Relaxed crystal structures

URhSn (P-62m), relaxed in r2SCAN:
{"group": "P-62m", "cell": {"a": 7.388, "c": 4.072}, "sites": [["U", "3f", 0.4153, 0, 0], ["Rh", "1a", 0, 0, 0], ["Rh", "2d", "1/3", "2/3", 0.5], ["Sn", "3g", 0.7487, 0, 0.5]]}

ThPdSn (R3m), relaxed in r2SCAN:
{"group": "R3m", "cell": {"a": 4.717, "c": 35.105}, "sites": [["Th", "3a", 0, 0, 0.169], ["Th", "3a", 0, 0, 0.2795], ["Th", "3a", 0, 0, 0.3876], ["Pd", "3a", 0, 0, 0.6881], ["Pd", "3a", 0, 0, 0.4697], ["Pd", "3a", 0, 0, 0.911], ["Sn", "3a", 0, 0, -0.0032], ["Sn", "3a", 0, 0, 0.7767], ["Sn", "3a", 0, 0, 0.5545]]}

TiIrSn (C2/m), relaxed in r2SCAN:
{"group": "C2/m", "cell": {"a": 7.873, "b": 4.618, "c": 7.344, "beta": 120.43}, "sites": [["Ti", "4i", 0.0989, 0, 0.3594], ["Ir", "4i", 0.2828, 0, 0.7425], ["Sn", "4i", 0.3428, 0, 0.1685]]}
